Relaxed point defects in HgZn4Se5 (I-4)

Each is one defect in a periodic cell, named by the atoms that it adds and removes. Nearby atoms may have rearranged, and its site needn't be the most stable one. Unless it was free, the lattice is the bulk crystal's, which may come from another functional.

One Se vacancy (Hg5Se24Zn20, charge +2), relaxed in r2SCAN+rVV10:
49
Lattice="0 9.057 -5.745 9.057 0 -5.745 -4.5285 -4.5285 -8.6175" pbc="T T T"
Zn 1.731 3.603 -17.233
Se 3.551 2.553 -15.927
Se -0.001 4.531 -15.796
Hg 4.15 4.728 -14.696
Hg 4.524 -4.459 -14.39
Zn -0.901 2.769 -14.367
Zn 2.71 0.912 -14.325
Se 4.519 -0.03 -12.968
Se 0.937 1.902 -13.029
Se 2.604 -3.593 -12.803
Se -2.641 3.551 -12.844
Se 2.627 5.522 -12.791
Zn 1.78 3.61 -11.553
Zn 3.606 -1.791 -11.523
Hg 0 -0.055 -11.498
Zn -3.595 1.782 -11.509
Zn -1.791 5.395 -11.537
Zn 3.645 7.345 -11.512
Zn 5.193 1.351 -11.168
Zn 7.506 5.875 -11.2
Se -3.559 -2.59 -10.199
Se 5.544 -2.563 -10.199
Se 5.452 6.415 -10.16
Se 3.52 2.649 -10.126
Se 0.035 4.584 -10.11
Se 7.186 0.987 -9.958
Se 1.931 -0.968 -9.935
Se -1.939 0.968 -9.921
Zn -0.489 2.575 -8.984
Zn 0.902 -2.752 -8.63
Zn -2.729 -0.942 -8.611
Zn 6.304 -0.862 -8.596
Zn 2.734 0.905 -8.58
Zn 8.129 2.784 -8.589
Zn 0.968 6.302 -8.621
Hg 4.574 4.495 -8.538
Se -0.968 -1.945 -7.305
Se -0.943 7.147 -7.344
Se 4.543 0.03 -7.188
Se 0.946 1.901 -7.237
Se 2.639 5.509 -7.076
Se 6.461 3.543 -7.021
Zn 1.807 3.663 -5.768
Hg 0.007 -0.101 -5.748
Zn 5.425 1.774 -5.709
Se 3.539 2.61 -4.427
Se 0.015 4.508 -4.314
Se 1.936 -0.968 -4.2
Zn 2.762 0.906 -2.871

One Se vacancy (Hg5Se24Zn20), relaxed in r2SCAN+rVV10:
49
Lattice="0 9.057 -5.745 9.057 0 -5.745 -4.5285 -4.5285 -8.6175" pbc="T T T"
Zn 1.763 3.552 -17.222
Se 3.553 2.522 -15.888
Se 0.004 4.512 -15.795
Zn -0.755 2.673 -14.352
Hg 4.384 4.51 -14.4
Zn 3.399 0.569 -14.201
Se 1.221 1.809 -13.143
Se 2.646 -3.664 -12.857
Se -2.524 3.527 -12.853
Se 6.44 3.641 -12.892
Se 2.522 5.554 -12.833
Hg -0.062 0.142 -11.592
Zn 1.745 3.597 -11.574
Zn -1.754 5.463 -11.565
Zn -3.599 1.812 -11.492
Zn 7.32 5.48 -11.502
Zn 3.613 7.281 -11.476
Zn 5.608 2.128 -11.264
Zn 3.411 -2.162 -11.192
Se 5.505 -2.608 -10.174
Se 3.541 2.593 -10.191
Se 5.474 6.393 -10.176
Se -3.51 -2.491 -10.144
Se 0.005 4.539 -10.107
Se 7.203 0.937 -9.976
Se 1.81 -0.95 -9.93
Se -1.933 0.953 -9.93
Hg -4.372 -4.485 -8.702
Zn -0.899 2.752 -8.688
Zn 0.712 -2.695 -8.585
Zn 6.283 -0.879 -8.613
Zn 2.764 0.884 -8.609
Zn 8.179 2.729 -8.612
Zn 0.911 6.296 -8.643
Zn -3.41 -0.526 -8.453
Hg 4.566 4.484 -8.541
Se -1.236 -1.804 -7.377
Se 0.962 1.931 -7.323
Se -0.949 7.183 -7.315
Se 4.529 -0.002 -7.169
Se 2.619 5.491 -7.075
Se 6.504 3.546 -7.031
Hg 0.038 -0.104 -5.879
Zn 5.448 1.788 -5.742
Zn 1.766 3.623 -5.741
Se 3.571 2.618 -4.422
Se 0 4.537 -4.311
Se 1.899 -0.945 -4.196
Zn 2.759 0.927 -2.851

One Se vacancy (Hg5Se24Zn20, charge +1, atomic moments summing to 0.5 μB), relaxed in r2SCAN+rVV10:
49
Lattice="0 9.057 -5.745 9.057 0 -5.745 -4.5285 -4.5285 -8.6175" pbc="T T T"
Zn 1.788 3.628 -17.169
Se 3.606 2.68 -15.842
Se -0.015 4.533 -15.8
Se 5.468 6.369 -15.846
Hg 4.532 -4.449 -14.372
Zn 2.745 0.945 -14.399
Zn -0.903 2.766 -14.362
Hg 5.056 4.259 -13.998
Se 4.499 -0.071 -12.965
Se 0.959 1.914 -13.046
Se 2.752 5.458 -12.897
Se 2.579 -3.578 -12.813
Se -2.632 3.567 -12.835
Zn 1.767 3.694 -11.59
Zn 3.627 -1.846 -11.454
Hg -0.001 -0.026 -11.523
Zn -3.69 1.819 -11.515
Zn -1.849 5.471 -11.513
Zn 3.586 7.282 -11.542
Zn 5.172 1.444 -11.269
Zn 7.418 5.84 -11.292
Se -3.568 -2.578 -10.218
Se 3.475 2.652 -10.141
Se 0.005 4.602 -10.124
Se 5.444 6.469 -10.14
Se 1.901 -0.968 -9.951
Se -1.967 0.975 -9.976
Se 7.136 1.025 -9.993
Zn -0.62 2.633 -8.963
Zn 6.253 -0.879 -8.685
Zn 0.981 -2.8 -8.626
Zn -2.722 -0.917 -8.625
Zn 2.696 0.899 -8.591
Zn 8.115 2.808 -8.61
Hg 4.565 4.506 -8.583
Zn 0.928 6.315 -8.623
Se -0.973 7.2 -7.364
Se -0.946 -1.959 -7.344
Se 0.895 1.928 -7.269
Se 4.512 0.011 -7.203
Se 2.621 5.516 -7.091
Se 6.436 3.548 -7.036
Hg -0.043 -0.089 -5.768
Zn 1.768 3.674 -5.779
Zn 5.394 1.762 -5.736
Se 3.514 2.62 -4.441
Se -0.036 4.537 -4.353
Se 1.904 -0.964 -4.221
Zn 2.754 0.897 -2.887
